Relaxed structures from a DFT study of HBr adsorbed on hydroxylated monoclinic HfO2(-111), with 2.3 terminal OH, 2.3 bridging OH and 2.3 H2O per nm²

They can include metastable forms and reference structures, such as a clean host or a free molecule. Learned potentials proposed many of the starting structures, and made any amorphous part.

A slab (BrH25Hf36O84), relaxed in r2SCAN+rVV10 with the first 54 atoms held:
146
Lattice="11.8704 0 0 -4.9449 11.0328 0 0 0 28" pbc="T T F"
H 5.781 0.335 5.001
H 0.175 4.016 5.002
H 6.436 7.677 5
H 2.74 1.61 5.149
H 3.403 8.965 5.148
O 3.085 2.509 5.249
H 2.27 3.106 5.204
H 9.008 5.277 5.155
O -2.521 6.178 5.25
H 8.532 6.772 5.204
O 3.746 9.864 5.249
H 2.93 10.46 5.204
O 6.57 0.337 5.549
O 0.965 4.016 5.55
O 7.226 7.679 5.548
H 7.351 2.435 5.778
H 1.745 6.111 5.779
H -3.86 9.795 5.774
O 7.866 3.129 6.224
O 2.26 6.805 6.224
O -3.345 10.486 6.223
O 10.631 0.476 6.784
O 5.026 4.154 6.785
O -0.58 7.831 6.784
O 4.208 0.469 6.934
O -1.397 4.146 6.936
O 4.867 7.824 6.936
Hf 9.511 2.274 7.338
Hf 3.906 5.952 7.338
Hf -1.699 9.63 7.337
Hf 3.778 2.548 7.42
Hf -1.828 6.225 7.42
Hf 4.438 9.903 7.42
O 8.237 0.675 7.487
O 2.632 4.353 7.487
O -2.974 8.031 7.483
Hf 6.253 0.118 7.598
O 1.75 1.951 7.561
Hf 0.649 3.796 7.598
O 8.016 5.628 7.565
Hf 6.913 7.473 7.598
O 2.41 9.307 7.561
Hf 0.501 0.396 7.899
Hf 6.766 4.074 7.9
Hf 1.161 7.751 7.899
O 5.815 2.093 8.199
O 0.21 5.771 8.199
O 6.476 9.449 8.198
O -0.583 2.231 8.48
O 5.682 5.909 8.48
O 0.077 9.586 8.479
O 8.479 3.11 8.806
O 2.873 6.789 8.806
O -2.731 10.466 8.805
O 3.735 2.847 9.459
O -1.866 6.515 9.454
O 4.397 10.191 9.466
O 6.618 0.159 9.84
O 1.014 3.833 9.838
O 7.275 7.53 9.85
O 0.207 0.285 10.02
O 6.465 3.973 10.025
O 0.863 7.646 10.021
Hf 5.465 2 10.358
Hf -0.135 5.663 10.354
Hf 6.112 9.351 10.359
O 4.203 0.415 10.592
Hf -0.267 2.288 10.619
O -1.392 4.086 10.619
O 4.863 7.771 10.623
Hf 0.392 9.645 10.612
Hf 5.993 5.979 10.662
O 9.642 1.679 10.791
Hf 8.507 3.481 10.803
O 4.042 5.358 10.826
Hf 2.907 7.157 10.819
O -1.575 9.039 10.809
Hf -2.694 10.853 10.799
Hf 8.389 0.109 11.043
Hf 2.787 3.77 11.044
Hf -2.811 7.444 11.023
O 1.764 1.801 11.397
O 8.039 5.481 11.376
O 2.428 9.156 11.394
O 7.23 1.944 11.563
O 1.633 5.611 11.565
O -3.985 9.297 11.604
O 4.51 2.915 11.941
O -1.088 6.597 11.92
O 5.203 10.306 11.954
O -0.272 2.572 12.643
O 0.388 10.001 12.621
O 6.028 6.326 12.682
O 8.834 3.535 12.931
O -2.404 10.899 12.925
O 3.235 7.218 12.977
O 8.023 0.016 13.163
O 2.403 3.649 13.184
O -3.155 7.338 13.167
Hf 1.471 1.691 13.545
Hf 7.756 5.357 13.494
Hf 2.122 9.059 13.505
Hf -3.63 9.31 13.723
Hf 7.592 1.965 13.814
Hf 2 5.632 13.795
O 0.88 7.493 13.815
O 5.612 1.395 13.916
O 6.507 3.804 13.888
O 0.005 5.078 13.873
Hf 4.471 3.218 13.974
Hf -1.125 6.88 13.95
O 6.281 8.751 13.97
Hf 5.129 10.598 13.981
O 0.269 0.098 14.068
Hf -1.27 3.489 14.104
Hf -0.627 10.859 14.096
Hf 4.954 7.188 14.227
O 4.041 5.233 14.399
O 9.635 1.616 14.466
O -1.628 8.996 14.491
O 3.212 1.605 14.623
O -2.365 5.285 14.626
O 3.865 9.049 14.558
O 0.406 2.691 15.189
O 6.821 6.347 15.166
O 1.014 9.985 15.191
H 0.919 3.384 15.638
H 1.532 10.662 15.658
O 1.668 5.48 15.835
H 7.531 7.755 15.796
O 7.288 1.749 15.864
O -3.835 8.613 15.895
H 6.614 5.848 15.963
O -0.44 6.963 16.124
H 5.956 2.61 16.235
O 5.064 3.082 16.177
H 0.378 6.351 16.159
H -0.066 7.854 16.203
H -2.951 8.393 16.22
O 5.425 10.411 16.264
H 8.086 1.713 16.4
H 2.434 5.668 16.394
H 6.346 10.511 16.533
H 5.127 3.93 16.63
H 5.143 9.524 16.568
Br 4.529 7.194 16.981
